Relaxed structures from a DFT study of an adlayer of NH on Al/Ru-terminated RuAl(110)

They can include metastable forms and reference structures, such as a clean host or a free molecule. Learned potentials proposed many of the starting structures, and made any amorphous part.

A slab (Al32HNRu32), relaxed in rev-vdW-DF2 with the first 32 atoms held:
66
Lattice="10.3674 0 0 -3.4558 9.7744 0 0 0 22.5" pbc="T T F"
Ru 0.864 1.222 6
Al 3.456 1.222 6
Ru 6.048 1.222 6
Al 8.639 1.222 6
Al 0 3.665 6
Ru 2.592 3.665 6
Al 5.184 3.665 6
Ru 7.776 3.665 6
Ru -0.864 6.109 6
Al 1.728 6.109 6
Ru 4.32 6.109 6
Al 6.912 6.109 6
Al -1.728 8.553 6
Ru 0.864 8.553 6
Al 3.456 8.553 6
Ru 6.048 8.553 6
Al 0 0 8.116
Ru 2.592 0 8.116
Al 5.184 0 8.116
Ru 7.776 0 8.116
Ru -0.864 2.444 8.116
Al 1.728 2.444 8.116
Ru 4.32 2.444 8.116
Al 6.912 2.444 8.116
Al -1.728 4.887 8.116
Ru 0.864 4.887 8.116
Al 3.456 4.887 8.116
Ru 6.048 4.887 8.116
Ru -2.592 7.331 8.116
Al 0 7.331 8.116
Ru 2.592 7.331 8.116
Al 5.184 7.331 8.116
Ru 0.862 1.209 10.214
Al 3.464 1.228 10.186
Ru 6.05 1.22 10.204
Al 8.63 1.229 10.208
Al 0 3.663 10.21
Ru 2.594 3.665 10.199
Al 5.185 3.664 10.234
Ru 7.778 3.664 10.204
Ru -0.865 6.121 10.243
Al 1.735 6.104 10.213
Ru 4.321 6.107 10.199
Al 6.908 6.099 10.186
Ru 0.852 8.549 10.243
Al -1.726 8.551 10.217
Al 3.458 8.553 10.21
Ru 6.059 8.559 10.214
Ru 7.761 0.02 12.306
Al 10.294 0.052 12.307
Al 1.697 2.42 12.338
Ru 4.279 2.38 12.303
Ru 9.48 2.451 12.306
Ru 0.923 4.827 12.303
Al 3.517 4.844 12.342
Al -1.692 4.868 12.316
Ru 6.094 4.947 12.303
Ru 2.669 7.296 12.303
Al 5.196 7.368 12.338
Al 1.758 9.746 12.316
Ru 2.547 0.021 12.356
Al 6.87 2.473 12.352
Al 0.162 7.216 12.383
Ru 7.74 7.366 12.356
N -1.095 8.105 13.46
H -1.239 8.207 14.47

A slab (Al32HNRu32), relaxed in rev-vdW-DF2 with the first 32 atoms held:
66
Lattice="10.3674 0 0 -3.4558 9.7744 0 0 0 22.5" pbc="T T F"
Ru 0.864 1.222 6
Al 3.456 1.222 6
Ru 6.048 1.222 6
Al 8.639 1.222 6
Al 0 3.665 6
Ru 2.592 3.665 6
Al 5.184 3.665 6
Ru 7.776 3.665 6
Ru -0.864 6.109 6
Al 1.728 6.109 6
Ru 4.32 6.109 6
Al 6.912 6.109 6
Al -1.728 8.553 6
Ru 0.864 8.553 6
Al 3.456 8.553 6
Ru 6.048 8.553 6
Al 0 0 8.116
Ru 2.592 0 8.116
Al 5.184 0 8.116
Ru 7.776 0 8.116
Ru -0.864 2.444 8.116
Al 1.728 2.444 8.116
Ru 4.32 2.444 8.116
Al 6.912 2.444 8.116
Al -1.728 4.887 8.116
Ru 0.864 4.887 8.116
Al 3.456 4.887 8.116
Ru 6.048 4.887 8.116
Ru -2.592 7.331 8.116
Al 0 7.331 8.116
Ru 2.592 7.331 8.116
Al 5.184 7.331 8.116
Ru 0.861 1.224 10.206
Al 3.45 1.216 10.203
Ru 6.044 1.217 10.207
Al 8.643 1.224 10.222
Al -0.001 3.662 10.222
Ru 2.592 3.666 10.214
Al 5.184 3.67 10.222
Ru 7.775 3.666 10.233
Ru -0.861 6.114 10.207
Al 1.733 6.115 10.204
Ru 4.322 6.107 10.205
Al 6.907 6.107 10.222
Al 3.451 8.546 10.204
Al -1.724 8.56 10.204
Ru 0.864 8.553 10.211
Ru 6.047 8.553 10.214
Ru 2.584 0.006 12.314
Al -0.024 0.069 12.318
Al 1.655 2.444 12.318
Ru 4.26 2.418 12.294
Ru 9.423 2.5 12.319
Ru 6.128 4.831 12.32
Ru 0.923 4.913 12.294
Al 3.529 4.887 12.317
Al 0.009 7.345 12.344
Ru 2.599 7.325 12.313
Al 5.207 7.262 12.317
Ru -2.589 7.395 12.294
Ru 4.316 9.71 12.294
Al 1.719 9.761 12.344
Al 6.811 2.302 12.396
Al -1.628 5.029 12.396
N 7.775 3.666 13.36
H 7.776 3.666 14.387

A slab (Al32H4N4Ru32), relaxed in rev-vdW-DF2 with the first 32 atoms held:
72
Lattice="10.3674 0 0 -3.4558 9.7744 0 0 0 22.5" pbc="T T F"
Ru 0.864 1.222 6
Al 3.456 1.222 6
Ru 6.048 1.222 6
Al 8.639 1.222 6
Al 0 3.665 6
Ru 2.592 3.665 6
Al 5.184 3.665 6
Ru 7.776 3.665 6
Ru -0.864 6.109 6
Al 1.728 6.109 6
Ru 4.32 6.109 6
Al 6.912 6.109 6
Al -1.728 8.553 6
Ru 0.864 8.553 6
Al 3.456 8.553 6
Ru 6.048 8.553 6
Al 0 0 8.116
Ru 2.592 0 8.116
Al 5.184 0 8.116
Ru 7.776 0 8.116
Ru -0.864 2.444 8.116
Al 1.728 2.444 8.116
Ru 4.32 2.444 8.116
Al 6.912 2.444 8.116
Al -1.728 4.887 8.116
Ru 0.864 4.887 8.116
Al 3.456 4.887 8.116
Ru 6.048 4.887 8.116
Ru -2.592 7.331 8.116
Al 0 7.331 8.116
Ru 2.592 7.331 8.116
Al 5.184 7.331 8.116
Al 3.445 1.228 10.2
Ru 6.043 1.215 10.192
Al 8.627 1.224 10.187
Al -0.006 3.676 10.187
Al 5.189 3.655 10.187
Ru 7.775 3.666 10.188
Ru -0.859 6.116 10.192
Al 1.739 6.103 10.2
Al 6.924 6.107 10.187
Al 3.465 8.544 10.2
Al -1.737 8.561 10.2
Ru 0.864 8.553 10.214
Ru 0.867 1.22 10.26
Ru 2.592 3.666 10.273
Ru 4.317 6.111 10.26
Ru 6.048 8.553 10.273
Al 0.024 7.365 12.237
Al 1.704 9.741 12.237
Ru 4.316 2.332 12.346
Ru 9.343 2.557 12.265
Ru 6.208 4.774 12.264
Ru 0.867 4.999 12.346
Ru -2.488 7.371 12.346
Ru 4.216 9.734 12.346
Al 10.17 0.179 12.369
Al 6.836 2.337 12.384
Al 1.494 2.57 12.369
Al 3.69 4.761 12.369
Al -1.653 4.994 12.384
Al 5.381 7.152 12.369
Ru 2.559 7.354 12.397
Ru -0.832 9.752 12.397
N 2.732 1.737 13.487
N 2.451 5.594 13.487
N 4.182 8.042 13.487
N -2.454 9.063 13.487
H 2.814 1.69 14.506
H 2.37 5.64 14.506
H 4.111 8.104 14.506
H -2.383 9.001 14.506

A slab (Al32H4N4Ru32), relaxed in rev-vdW-DF2 with the first 32 atoms held:
72
Lattice="10.3674 0 0 -3.4558 9.7744 0 0 0 22.5" pbc="T T F"
Ru 0.864 1.222 6
Al 3.456 1.222 6
Ru 6.048 1.222 6
Al 8.639 1.222 6
Al 0 3.665 6
Ru 2.592 3.665 6
Al 5.184 3.665 6
Ru 7.776 3.665 6
Ru -0.864 6.109 6
Al 1.728 6.109 6
Ru 4.32 6.109 6
Al 6.912 6.109 6
Al -1.728 8.553 6
Ru 0.864 8.553 6
Al 3.456 8.553 6
Ru 6.048 8.553 6
Al 0 0 8.116
Ru 2.592 0 8.116
Al 5.184 0 8.116
Ru 7.776 0 8.116
Ru -0.864 2.444 8.116
Al 1.728 2.444 8.116
Ru 4.32 2.444 8.116
Al 6.912 2.444 8.116
Al -1.728 4.887 8.116
Ru 0.864 4.887 8.116
Al 3.456 4.887 8.116
Ru 6.048 4.887 8.116
Ru -2.592 7.331 8.116
Al 0 7.331 8.116
Ru 2.592 7.331 8.116
Al 5.184 7.331 8.116
Ru 0.849 1.232 10.202
Al 3.453 1.224 10.198
Al 8.635 1.225 10.193
Al -0.005 3.669 10.193
Ru 2.577 3.676 10.202
Al 5.181 3.667 10.198
Al 1.723 6.112 10.193
Ru 4.305 6.12 10.202
Al 6.909 6.111 10.198
Al -1.731 8.555 10.198
Al 3.451 8.556 10.193
Ru 6.033 8.563 10.203
Ru 6.057 1.215 10.258
Ru 7.785 3.659 10.259
Ru -0.855 6.102 10.259
Ru 0.873 8.546 10.259
Ru 2.522 0.049 12.296
Al 1.762 2.419 12.304
Ru 4.251 2.493 12.296
Al 3.49 4.863 12.303
Ru 5.978 4.936 12.296
Al 5.218 7.306 12.304
Ru 7.706 7.38 12.296
Al -3.422 9.75 12.303
Al 5.018 0.117 12.371
Ru -0.783 2.386 12.377
Al 6.746 2.56 12.37
Ru 0.945 4.83 12.376
Al 8.474 5.004 12.371
Ru 2.673 7.273 12.377
Al -0.165 7.447 12.37
Ru 4.401 9.717 12.377
N 7.972 1.694 13.473
N -0.667 4.138 13.473
N 1.061 6.58 13.474
N 2.789 9.024 13.473
H 8.036 1.649 14.493
H -0.604 4.092 14.494
H 1.125 6.536 14.495
H 2.852 8.979 14.494

A slab (Al32H4N4Ru32), relaxed in rev-vdW-DF2 with the first 32 atoms held:
72
Lattice="10.3674 0 0 -3.4558 9.7744 0 0 0 22.5" pbc="T T F"
Ru 0.864 1.222 6
Al 3.456 1.222 6
Ru 6.048 1.222 6
Al 8.639 1.222 6
Al 0 3.665 6
Ru 2.592 3.665 6
Al 5.184 3.665 6
Ru 7.776 3.665 6
Ru -0.864 6.109 6
Al 1.728 6.109 6
Ru 4.32 6.109 6
Al 6.912 6.109 6
Al -1.728 8.553 6
Ru 0.864 8.553 6
Al 3.456 8.553 6
Ru 6.048 8.553 6
Al 0 0 8.116
Ru 2.592 0 8.116
Al 5.184 0 8.116
Ru 7.776 0 8.116
Ru -0.864 2.444 8.116
Al 1.728 2.444 8.116
Ru 4.32 2.444 8.116
Al 6.912 2.444 8.116
Al -1.728 4.887 8.116
Ru 0.864 4.887 8.116
Al 3.456 4.887 8.116
Ru 6.048 4.887 8.116
Ru -2.592 7.331 8.116
Al 0 7.331 8.116
Ru 2.592 7.331 8.116
Al 5.184 7.331 8.116
Ru 0.866 1.212 10.195
Al 3.449 1.228 10.222
Al 8.642 1.224 10.201
Al 0.012 3.662 10.207
Ru 2.59 3.669 10.201
Al 5.178 3.664 10.195
Ru -0.876 6.106 10.238
Al 1.718 6.115 10.196
Ru 4.318 6.115 10.206
Al 6.915 6.11 10.209
Al -1.724 8.537 10.163
Ru 0.872 8.562 10.226
Al 3.452 8.557 10.202
Ru 6.04 8.555 10.219
Ru 6.056 1.213 10.265
Ru 7.776 3.667 10.263
Ru 9.515 2.321 12.34
Ru 4.208 2.573 12.291
Al 6.705 2.561 12.335
Ru 0.995 4.849 12.276
Al 0.071 7.263 12.311
Al 5.201 7.355 12.255
Ru -0.975 9.661 12.277
Al 6.911 9.701 12.303
Al 4.95 0.173 12.36
Al 1.652 2.288 12.394
Al -1.5 4.761 12.35
Ru 6.042 4.985 12.354
Al 3.546 5.064 12.415
Ru -2.59 7.331 12.354
Ru 2.645 7.404 12.354
Ru 4.374 9.741 12.401
N 2.58 3.687 13.35
N 7.908 1.734 13.479
N 7.639 5.613 13.463
N 2.737 9.116 13.475
H 2.571 3.674 14.375
H 7.981 1.698 14.499
H 7.527 5.702 14.477
H 2.779 9.051 14.496

A slab (Al32H4N4Ru32), relaxed in rev-vdW-DF2 with the first 32 atoms held:
72
Lattice="10.3674 0 0 -3.4558 9.7744 0 0 0 22.5" pbc="T T F"
Ru 0.864 1.222 6
Al 3.456 1.222 6
Ru 6.048 1.222 6
Al 8.639 1.222 6
Al 0 3.665 6
Ru 2.592 3.665 6
Al 5.184 3.665 6
Ru 7.776 3.665 6
Ru -0.864 6.109 6
Al 1.728 6.109 6
Ru 4.32 6.109 6
Al 6.912 6.109 6
Al -1.728 8.553 6
Ru 0.864 8.553 6
Al 3.456 8.553 6
Ru 6.048 8.553 6
Al 0 0 8.116
Ru 2.592 0 8.116
Al 5.184 0 8.116
Ru 7.776 0 8.116
Ru -0.864 2.444 8.116
Al 1.728 2.444 8.116
Ru 4.32 2.444 8.116
Al 6.912 2.444 8.116
Al -1.728 4.887 8.116
Ru 0.864 4.887 8.116
Al 3.456 4.887 8.116
Ru 6.048 4.887 8.116
Ru -2.592 7.331 8.116
Al 0 7.331 8.116
Ru 2.592 7.331 8.116
Al 5.184 7.331 8.116
Al 3.45 1.225 10.196
Al 8.634 1.225 10.196
Al 0.001 3.685 10.203
Ru 2.595 3.663 10.238
Al 5.184 3.685 10.203
Ru 7.778 3.663 10.238
Ru -0.865 6.108 10.2
Al 1.712 6.123 10.182
Ru 4.319 6.108 10.2
Al 6.896 6.123 10.182
Al -1.735 8.537 10.195
Al 3.449 8.537 10.195
Ru 0.856 8.571 10.23
Ru 6.04 8.571 10.23
Ru 0.846 1.226 10.259
Ru 6.029 1.226 10.259
Al 1.823 2.397 12.277
Al 7.007 2.397 12.277
Al 3.399 4.904 12.29
Al 8.583 4.904 12.29
Al -0.001 7.305 12.342
Ru 2.608 7.259 12.289
Al 5.182 7.306 12.342
Ru 7.792 7.259 12.289
Ru 2.749 0.037 12.363
Ru 7.934 0.037 12.363
Ru -0.873 2.497 12.422
Ru 4.311 2.497 12.422
Ru 0.803 4.893 12.36
Ru 5.987 4.893 12.36
Al -3.203 9.639 12.367
Al 1.98 9.639 12.367
N 4.253 0.766 13.522
N 9.438 0.766 13.523
N 0.704 3.208 13.524
N 5.888 3.207 13.524
H 4.232 0.744 14.547
H 9.416 0.743 14.547
H 0.685 3.244 14.546
H 5.869 3.243 14.546

A slab (Al32H6N6Ru32), relaxed in rev-vdW-DF2 with the first 32 atoms held:
76
Lattice="10.3674 0 0 -3.4558 9.7744 0 0 0 22.5" pbc="T T F"
Ru 0.864 1.222 6
Al 3.456 1.222 6
Ru 6.048 1.222 6
Al 8.639 1.222 6
Al 0 3.665 6
Ru 2.592 3.665 6
Al 5.184 3.665 6
Ru 7.776 3.665 6
Ru -0.864 6.109 6
Al 1.728 6.109 6
Ru 4.32 6.109 6
Al 6.912 6.109 6
Al -1.728 8.553 6
Ru 0.864 8.553 6
Al 3.456 8.553 6
Ru 6.048 8.553 6
Al 0 0 8.116
Ru 2.592 0 8.116
Al 5.184 0 8.116
Ru 7.776 0 8.116
Ru -0.864 2.444 8.116
Al 1.728 2.444 8.116
Ru 4.32 2.444 8.116
Al 6.912 2.444 8.116
Al -1.728 4.887 8.116
Ru 0.864 4.887 8.116
Al 3.456 4.887 8.116
Ru 6.048 4.887 8.116
Ru -2.592 7.331 8.116
Al 0 7.331 8.116
Ru 2.592 7.331 8.116
Al 5.184 7.331 8.116
Ru 0.855 1.209 10.234
Al 3.451 1.232 10.195
Al 8.629 1.227 10.196
Al 0.011 3.665 10.195
Ru 2.594 3.668 10.2
Al 5.188 3.67 10.184
Al 1.73 6.115 10.185
Ru 4.321 6.111 10.2
Al 6.911 6.092 10.182
Al -1.72 8.544 10.196
Al 3.44 8.546 10.182
Ru 6.049 8.555 10.239
Ru 6.055 1.216 10.257
Ru 7.781 3.656 10.271
Ru -0.872 6.114 10.257
Ru 0.853 8.554 10.271
Al 4.954 0.177 12.32
Ru 9.5 2.32 12.323
Ru 4.226 2.569 12.26
Al 6.753 2.551 12.343
Al -1.482 4.731 12.321
Ru 1.014 4.841 12.26
Ru 6.065 4.982 12.339
Al 0.154 7.218 12.344
Al 5.193 7.343 12.269
Ru 2.676 7.379 12.339
Ru -0.98 9.73 12.323
Al 3.576 5.057 12.408
Ru 7.726 7.304 12.375
Ru 4.311 9.72 12.375
Al 6.825 9.652 12.356
Al 1.657 2.344 12.458
N 2.624 3.712 13.366
N 0.757 1.072 13.539
N 7.944 1.675 13.493
N 7.667 5.554 13.468
N -1.07 8.049 13.493
N 2.682 9.079 13.468
H 2.634 3.726 14.391
H 8.027 1.592 14.51
H 7.6 5.591 14.489
H -1.176 8.102 14.509
H 2.736 9.029 14.489
H 0.734 1.038 14.562

A slab (Al32H6N6Ru32), relaxed in rev-vdW-DF2 with the first 32 atoms held:
76
Lattice="10.3674 0 0 -3.4558 9.7744 0 0 0 22.5" pbc="T T F"
Ru 0.864 1.222 6
Al 3.456 1.222 6
Ru 6.048 1.222 6
Al 8.639 1.222 6
Al 0 3.665 6
Ru 2.592 3.665 6
Al 5.184 3.665 6
Ru 7.776 3.665 6
Ru -0.864 6.109 6
Al 1.728 6.109 6
Ru 4.32 6.109 6
Al 6.912 6.109 6
Al -1.728 8.553 6
Ru 0.864 8.553 6
Al 3.456 8.553 6
Ru 6.048 8.553 6
Al 0 0 8.116
Ru 2.592 0 8.116
Al 5.184 0 8.116
Ru 7.776 0 8.116
Ru -0.864 2.444 8.116
Al 1.728 2.444 8.116
Ru 4.32 2.444 8.116
Al 6.912 2.444 8.116
Al -1.728 4.887 8.116
Ru 0.864 4.887 8.116
Al 3.456 4.887 8.116
Ru 6.048 4.887 8.116
Ru -2.592 7.331 8.116
Al 0 7.331 8.116
Ru 2.592 7.331 8.116
Al 5.184 7.331 8.116
Ru 0.866 1.214 10.221
Al 3.458 1.221 10.221
Al 8.639 1.229 10.195
Al 0.007 3.66 10.169
Ru 2.6 3.667 10.22
Al 5.196 3.667 10.185
Al 1.72 6.107 10.195
Ru 4.309 6.117 10.214
Al 6.917 6.105 10.202
Al -1.725 8.542 10.185
Al 3.448 8.559 10.167
Ru 6.036 8.56 10.214
Ru 6.056 1.215 10.259
Ru 7.778 3.659 10.265
Ru -0.857 6.109 10.265
Ru 0.873 8.547 10.259
Al 4.929 0.179 12.327
Ru -0.813 2.346 12.303
Al 6.79 2.531 12.331
Ru 4.272 2.586 12.29
Al -1.516 4.737 12.316
Ru 0.973 4.871 12.303
Al 5.181 7.333 12.264
Al -0.122 7.416 12.33
Ru -1.014 9.772 12.291
Al 3.574 5.021 12.371
Ru 6.058 4.961 12.354
Ru 7.71 7.297 12.354
Ru 2.663 7.357 12.357
Al 6.825 9.619 12.369
Ru 4.317 9.699 12.358
Al 1.72 2.448 12.457
N 0.807 1.109 13.454
N 7.992 1.667 13.467
N 2.679 3.756 13.453
N 7.661 5.58 13.464
N 1.093 6.571 13.467
N 2.69 9.093 13.463
H 0.82 1.064 14.478
H 8.099 1.578 14.481
H 2.725 3.756 14.477
H 7.542 5.664 14.478
H 1.211 6.498 14.48
H 2.721 9.072 14.486

A slab (Al32H6N6Ru32), relaxed in rev-vdW-DF2 with the first 32 atoms held:
76
Lattice="10.3674 0 0 -3.4558 9.7744 0 0 0 22.5" pbc="T T F"
Ru 0.864 1.222 6
Al 3.456 1.222 6
Ru 6.048 1.222 6
Al 8.639 1.222 6
Al 0 3.665 6
Ru 2.592 3.665 6
Al 5.184 3.665 6
Ru 7.776 3.665 6
Ru -0.864 6.109 6
Al 1.728 6.109 6
Ru 4.32 6.109 6
Al 6.912 6.109 6
Al -1.728 8.553 6
Ru 0.864 8.553 6
Al 3.456 8.553 6
Ru 6.048 8.553 6
Al 0 0 8.116
Ru 2.592 0 8.116
Al 5.184 0 8.116
Ru 7.776 0 8.116
Ru -0.864 2.444 8.116
Al 1.728 2.444 8.116
Ru 4.32 2.444 8.116
Al 6.912 2.444 8.116
Al -1.728 4.887 8.116
Ru 0.864 4.887 8.116
Al 3.456 4.887 8.116
Ru 6.048 4.887 8.116
Ru -2.592 7.331 8.116
Al 0 7.331 8.116
Ru 2.592 7.331 8.116
Al 5.184 7.331 8.116
Ru 0.86 1.214 10.242
Al 3.465 1.212 10.181
Al 8.644 1.237 10.19
Ru 7.774 3.645 10.249
Al -0.009 3.673 10.183
Ru 2.593 3.658 10.208
Al 5.193 3.679 10.225
Ru -0.871 6.119 10.238
Al 1.727 6.096 10.193
Ru 4.329 6.117 10.221
Al 6.919 6.087 10.158
Al 3.441 8.546 10.184
Al -1.715 8.553 10.206
Ru 6.044 8.566 10.225
Ru 6.061 1.223 10.269
Ru 0.866 8.543 10.293
Al 5.019 0.108 12.334
Ru 9.461 2.394 12.329
Ru 4.176 2.481 12.267
Al -1.679 4.832 12.29
Ru 0.915 4.792 12.258
Ru 6.095 5.043 12.294
Al 0.179 7.198 12.349
Ru -2.568 7.307 12.322
Ru 2.69 7.353 12.308
Al 6.847 9.684 12.35
Ru -0.937 9.771 12.338
Al 6.707 2.625 12.363
Al 3.517 4.97 12.416
Al 5.295 7.445 12.373
Ru 4.337 9.761 12.357
Al 1.608 2.336 12.474
N 2.569 3.666 13.392
N 7.912 1.69 13.47
N 4.461 6.201 13.498
N -1.064 8.069 13.459
N 2.778 9.036 13.483
N 0.758 1.06 13.569
H 2.582 3.681 14.417
H 8 1.639 14.489
H 4.499 6.193 14.52
H -1.23 8.129 14.468
H 2.866 8.984 14.501
H 0.747 1.024 14.592

A slab (Al32H6N6Ru32), relaxed in rev-vdW-DF2 with the first 32 atoms held:
76
Lattice="10.3674 0 0 -3.4558 9.7744 0 0 0 22.5" pbc="T T F"
Ru 0.864 1.222 6
Al 3.456 1.222 6
Ru 6.048 1.222 6
Al 8.639 1.222 6
Al 0 3.665 6
Ru 2.592 3.665 6
Al 5.184 3.665 6
Ru 7.776 3.665 6
Ru -0.864 6.109 6
Al 1.728 6.109 6
Ru 4.32 6.109 6
Al 6.912 6.109 6
Al -1.728 8.553 6
Ru 0.864 8.553 6
Al 3.456 8.553 6
Ru 6.048 8.553 6
Al 0 0 8.116
Ru 2.592 0 8.116
Al 5.184 0 8.116
Ru 7.776 0 8.116
Ru -0.864 2.444 8.116
Al 1.728 2.444 8.116
Ru 4.32 2.444 8.116
Al 6.912 2.444 8.116
Al -1.728 4.887 8.116
Ru 0.864 4.887 8.116
Al 3.456 4.887 8.116
Ru 6.048 4.887 8.116
Ru -2.592 7.331 8.116
Al 0 7.331 8.116
Ru 2.592 7.331 8.116
Al 5.184 7.331 8.116
Ru 0.858 1.241 10.237
Al 3.443 1.218 10.163
Ru 6.042 1.241 10.237
Al 8.627 1.218 10.163
Al -0.009 3.667 10.197
Al 5.175 3.667 10.197
Ru -0.87 6.115 10.248
Al 1.731 6.119 10.187
Ru 4.314 6.115 10.248
Al 6.915 6.119 10.187
Al -1.748 8.572 10.198
Ru 0.858 8.55 10.229
Al 3.436 8.572 10.198
Ru 6.042 8.55 10.229
Ru 2.57 3.671 10.253
Ru 7.754 3.671 10.253
Al 5.119 0.013 12.274
Al 10.303 0.013 12.274
Al 1.938 2.324 12.336
Al 7.122 2.324 12.336
Al -1.626 4.825 12.252
Al 3.558 4.825 12.252
Al 0.068 7.284 12.265
Al 5.251 7.284 12.265
Ru -0.753 2.458 12.366
Ru 4.43 2.458 12.366
Ru 0.878 4.923 12.437
Ru 6.061 4.923 12.437
Ru 2.544 7.364 12.441
Ru 7.728 7.364 12.441
Ru -0.909 9.712 12.358
Ru 4.274 9.712 12.358
N 0.762 3.183 13.519
N 5.945 3.183 13.519
N 2.466 5.62 13.541
N 7.649 5.62 13.541
N -1.051 8.05 13.539
N 4.133 8.05 13.539
H 0.739 3.167 14.542
H 5.923 3.167 14.542
H 2.499 5.592 14.564
H 7.683 5.593 14.564
H -1.056 8.078 14.561
H 4.128 8.079 14.561

A slab (Al32H8N8Ru32), relaxed in rev-vdW-DF2 with the first 32 atoms held:
80
Lattice="10.3674 0 0 -3.4558 9.7744 0 0 0 22.5" pbc="T T F"
Ru 0.864 1.222 6
Al 3.456 1.222 6
Ru 6.048 1.222 6
Al 8.639 1.222 6
Al 0 3.665 6
Ru 2.592 3.665 6
Al 5.184 3.665 6
Ru 7.776 3.665 6
Ru -0.864 6.109 6
Al 1.728 6.109 6
Ru 4.32 6.109 6
Al 6.912 6.109 6
Al -1.728 8.553 6
Ru 0.864 8.553 6
Al 3.456 8.553 6
Ru 6.048 8.553 6
Al 0 0 8.116
Ru 2.592 0 8.116
Al 5.184 0 8.116
Ru 7.776 0 8.116
Ru -0.864 2.444 8.116
Al 1.728 2.444 8.116
Ru 4.32 2.444 8.116
Al 6.912 2.444 8.116
Al -1.728 4.887 8.116
Ru 0.864 4.887 8.116
Al 3.456 4.887 8.116
Ru 6.048 4.887 8.116
Ru -2.592 7.331 8.116
Al 0 7.331 8.116
Ru 2.592 7.331 8.116
Al 5.184 7.331 8.116
Ru 0.864 1.222 10.232
Al 3.471 1.212 10.157
Al 8.625 1.233 10.157
Al -0.01 3.672 10.211
Ru 2.592 3.666 10.232
Al 5.193 3.658 10.211
Al 1.714 6.12 10.157
Ru 4.32 6.109 10.232
Al 6.927 6.099 10.157
Al -1.719 8.545 10.211
Al 3.446 8.559 10.211
Ru 6.048 8.553 10.232
Ru 6.049 1.222 10.281
Ru 7.775 3.666 10.281
Ru -0.863 6.109 10.281
Ru 0.864 8.553 10.281
Ru 2.558 0.056 12.311
Al 5.099 0.059 12.32
Ru -0.832 2.388 12.311
Al 6.995 2.386 12.319
Ru 4.255 2.456 12.312
Ru 0.927 4.875 12.312
Ru 6.013 4.944 12.311
Al 8.555 4.946 12.32
Al 0.084 7.273 12.319
Ru 2.624 7.276 12.311
Ru 7.711 7.343 12.312
Ru 4.383 9.762 12.312
Al 10.348 0.014 12.404
Al 1.745 2.431 12.404
Al 3.436 4.901 12.404
Al 5.201 7.318 12.404
N 0.863 1.222 13.511
N 5.79 3.236 13.454
N 2.595 3.663 13.511
N -0.608 4.095 13.454
N 4.318 6.11 13.511
N -1.121 8.123 13.454
N 6.05 8.551 13.511
N 2.848 8.982 13.454
H 5.584 3.384 14.445
H -0.402 3.948 14.446
H -1.327 8.271 14.445
H 3.054 8.835 14.446
H 0.863 1.222 14.534
H 2.597 3.662 14.534
H 4.318 6.11 14.534
H 6.051 8.55 14.534

A slab (Al32H8N8Ru32), relaxed in rev-vdW-DF2 with the first 32 atoms held:
80
Lattice="10.3674 0 0 -3.4558 9.7744 0 0 0 22.5" pbc="T T F"
Ru 0.864 1.222 6
Al 3.456 1.222 6
Ru 6.048 1.222 6
Al 8.639 1.222 6
Al 0 3.665 6
Ru 2.592 3.665 6
Al 5.184 3.665 6
Ru 7.776 3.665 6
Ru -0.864 6.109 6
Al 1.728 6.109 6
Ru 4.32 6.109 6
Al 6.912 6.109 6
Al -1.728 8.553 6
Ru 0.864 8.553 6
Al 3.456 8.553 6
Ru 6.048 8.553 6
Al 0 0 8.116
Ru 2.592 0 8.116
Al 5.184 0 8.116
Ru 7.776 0 8.116
Ru -0.864 2.444 8.116
Al 1.728 2.444 8.116
Ru 4.32 2.444 8.116
Al 6.912 2.444 8.116
Al -1.728 4.887 8.116
Ru 0.864 4.887 8.116
Al 3.456 4.887 8.116
Ru 6.048 4.887 8.116
Ru -2.592 7.331 8.116
Al 0 7.331 8.116
Ru 2.592 7.331 8.116
Al 5.184 7.331 8.116
Ru 0.861 1.217 10.22
Al 3.469 1.213 10.165
Al 8.636 1.215 10.198
Al -0.013 3.674 10.165
Ru 2.595 3.67 10.221
Al 5.188 3.672 10.198
Al 1.733 6.115 10.198
Ru 4.321 6.111 10.222
Al 6.921 6.103 10.164
Al -1.733 8.547 10.198
Al 3.447 8.559 10.164
Ru 6.046 8.551 10.222
Ru 6.053 1.237 10.283
Ru 7.77 3.65 10.283
Ru -0.852 6.119 10.283
Ru 0.851 8.543 10.283
Al 0.073 0.104 12.323
Al 1.728 2.444 12.253
Al 3.382 4.784 12.324
Ru 5.952 4.94 12.328
Al 8.451 5.02 12.318
Ru 2.674 7.258 12.328
Ru 7.693 7.404 12.328
Al 1.916 9.641 12.318
Ru 4.415 9.721 12.328
Ru 2.572 0.1 12.371
Ru 4.219 2.429 12.371
Al 6.911 2.444 12.388
Ru -0.764 2.458 12.371
Ru 0.884 4.788 12.371
Al 0 7.331 12.388
Al 5.184 7.331 12.456
N 4.191 0.702 13.503
N 8.132 1.585 13.518
N 5.691 3.303 13.518
N -0.736 4.186 13.503
N 4.25 6.009 13.473
N 1.217 6.466 13.518
N -1.217 8.195 13.518
N 6.118 8.652 13.473
H 4.158 0.725 14.527
H 8.267 1.496 14.528
H 5.555 3.392 14.528
H -0.702 4.162 14.527
H 4.237 5.991 14.498
H 1.346 6.368 14.528
H -1.346 8.293 14.528
H 6.131 8.671 14.498
